Relaxed surfaces of Ba4Zr3O10 (I4/mmm)

Miller indices refer to the conventional cell with roughly a = 4.2 Å, c = 30.1 Å. A slab's termination, or an adsorbate's site, needn't be the most stable one. Unless it was free, the lattice is the bulk crystal's, which may come from another functional.

A (001) slab (4 Ba, 10 O and 3 Zr atoms), relaxed in r2SCAN:
17
Lattice="4.2045 0 0 0 4.2045 0 0 0 28.441" pbc="T T F"
O 0 0 7.925
Ba 2.102 2.102 8.07
Zr 0 0 9.965
O 2.102 0 9.993
O 0 2.102 9.993
O 0 0 12.12
Ba 2.102 2.102 12.146
Zr 0 0 14.221
O 2.102 0 14.221
O 0 2.102 14.221
O 0 0 16.321
Ba 2.102 2.102 16.295
O 2.102 0 18.448
O 0 2.102 18.448
Zr 0 0 18.476
Ba 2.102 2.102 20.371
O 0 0 20.516
